Relaxed crystal structures

Co3Sb4O6F6 (R3), relaxed in r2SCAN+U:
{"group": "R3", "cell": {"a": 11.526, "c": 7.124}, "sites": [["Co", "9b", 0.0004, 0.5031, 0], ["Sb", "3a", 0, 0, 0.3226], ["Sb", "9b", 0.0954, 0.2143, 0.8966], ["O", "9b", 0.0667, 0.1656, 0.1687], ["O", "9b", 0.1666, 0.0928, 0.8365], ["F", "9b", 0.0161, 0.2551, 0.5331], ["F", "9b", 0.0935, 0.6853, 0.1307]]}

Bi2CoO2F4 (P-1), relaxed in r2SCAN+U:
{"group": "P-1", "cell": {"a": 5.41, "b": 5.461, "c": 8.564, "alpha": 89.99, "beta": 72.05, "gamma": 89.98}, "sites": [["Bi", "2i", 0.1763, 0.5084, 0.6542], ["Bi", "2i", 0.3215, 0.0105, 0.3452], ["Co", "1a", 0, 0, 0], ["Co", "1e", 0.5, 0.5, 0], ["O", "2i", 0.0022, 0.7524, 0.4914], ["O", "2i", 0.4982, 0.2511, 0.5059], ["F", "2i", 0.1142, 0.9355, 0.7535], ["F", "2i", 0.2266, 0.3057, 0.9334], ["F", "2i", 0.2887, 0.8094, 0.0439], ["F", "2i", 0.3546, 0.4362, 0.2462]]}

Y2CoTiO6 (P21/m), relaxed in r2SCAN+U:
{"group": "P2_1/m", "cell": {"a": 5.673, "b": 7.581, "c": 5.305, "beta": 90.56}, "sites": [["Co", "2b", 0.5, 0, 0], ["Ti", "2c", 0, 0, 0.5], ["Y", "2e", 0.0842, 0.25, 0.9833], ["Y", "2e", 0.5635, 0.25, 0.5197], ["O", "2e", 0.4558, 0.25, 0.123], ["O", "2e", 0.9549, 0.25, 0.3854], ["O", "4f", 0.2929, 0.0608, 0.6759], ["O", "4f", 0.8215, 0.0576, 0.7983]]}

Y2CoTiO6 (P21/c), relaxed in r2SCAN+U:
{"group": "P2_1/c", "cell": {"a": 7.735, "b": 5.266, "c": 5.603, "beta": 89.18}, "sites": [["Co", "2c", 0, 0, 0.5], ["Ti", "2d", 0.5, 0, 0.5], ["Y", "4e", 0.2257, 0.9766, 0.0754], ["O", "4e", 0.2694, 0.1199, 0.4614], ["O", "4e", 0.0499, 0.6837, 0.3092], ["O", "4e", 0.43, 0.7037, 0.295]]}

Y2CoTiO6 (P21/c), relaxed in r2SCAN+U:
{"group": "P2_1/n", "cell": {"a": 5.292, "b": 5.631, "c": 7.643, "beta": 89.28}, "sites": [["Co", "2c", 0, 0.5, 0], ["Ti", "2b", 0.5, 0, 0], ["Y", "4e", 0.9794, 0.0707, 0.2476], ["O", "4e", 0.1184, 0.454, 0.2582], ["O", "4e", 0.6804, 0.2936, 0.0647], ["O", "4e", 0.8, 0.8143, 0.0555]]}

Lu2CoTcO6 (P21/m), relaxed in r2SCAN+U:
{"group": "P2_1/m", "cell": {"a": 5.678, "b": 7.563, "c": 5.249, "beta": 90.77}, "sites": [["Co", "2b", 0.5, 0, 0], ["Tc", "2c", 0, 0, 0.5], ["Lu", "2e", 0.0899, 0.25, 0.9764], ["Lu", "2e", 0.5662, 0.25, 0.5222], ["O", "2e", 0.4465, 0.25, 0.1353], ["O", "2e", 0.9442, 0.25, 0.3671], ["O", "4f", 0.3027, 0.0672, 0.6741], ["O", "4f", 0.8202, 0.0646, 0.8107]]}

Lu2CoRuO6 (P21/m), relaxed in r2SCAN+U:
{"group": "P2_1/m", "cell": {"a": 5.712, "b": 7.483, "c": 5.228, "beta": 88.08}, "sites": [["Co", "2b", 0.5, 0, 0], ["Ru", "2c", 0, 0, 0.5], ["Lu", "2e", 0.0935, 0.25, 0.9663], ["Lu", "2e", 0.5656, 0.25, 0.4994], ["O", "2e", 0.4431, 0.25, 0.1233], ["O", "2e", 0.9407, 0.25, 0.3609], ["O", "4f", 0.3069, 0.0609, 0.6722], ["O", "4f", 0.8263, 0.0616, 0.8119]]}

Lu2CoMoO6 (P21/m), relaxed in r2SCAN+U:
{"group": "P2_1/m", "cell": {"a": 5.628, "b": 7.786, "c": 5.254, "beta": 90.99}, "sites": [["Co", "2b", 0.5, 0, 0], ["Mo", "2c", 0, 0, 0.5], ["Lu", "2e", 0.0831, 0.25, 0.982], ["Lu", "2e", 0.5631, 0.25, 0.5247], ["O", "2e", 0.4419, 0.25, 0.1374], ["O", "2e", 0.9355, 0.25, 0.3619], ["O", "4f", 0.3018, 0.0703, 0.6792], ["O", "4f", 0.8174, 0.0671, 0.8077]]}

Lu2CoTcO6 (P21/m), relaxed in r2SCAN:
{"group": "P2_1/m", "cell": {"a": 5.684, "b": 7.538, "c": 5.218, "beta": 90.56}, "sites": [["Co", "2b", 0.5, 0, 0], ["Tc", "2c", 0, 0, 0.5], ["Lu", "2e", 0.0932, 0.25, 0.9773], ["Lu", "2e", 0.5692, 0.25, 0.5246], ["O", "2e", 0.4517, 0.25, 0.1336], ["O", "2e", 0.9457, 0.25, 0.3679], ["O", "4f", 0.3036, 0.0659, 0.6743], ["O", "4f", 0.8209, 0.0644, 0.814]]}
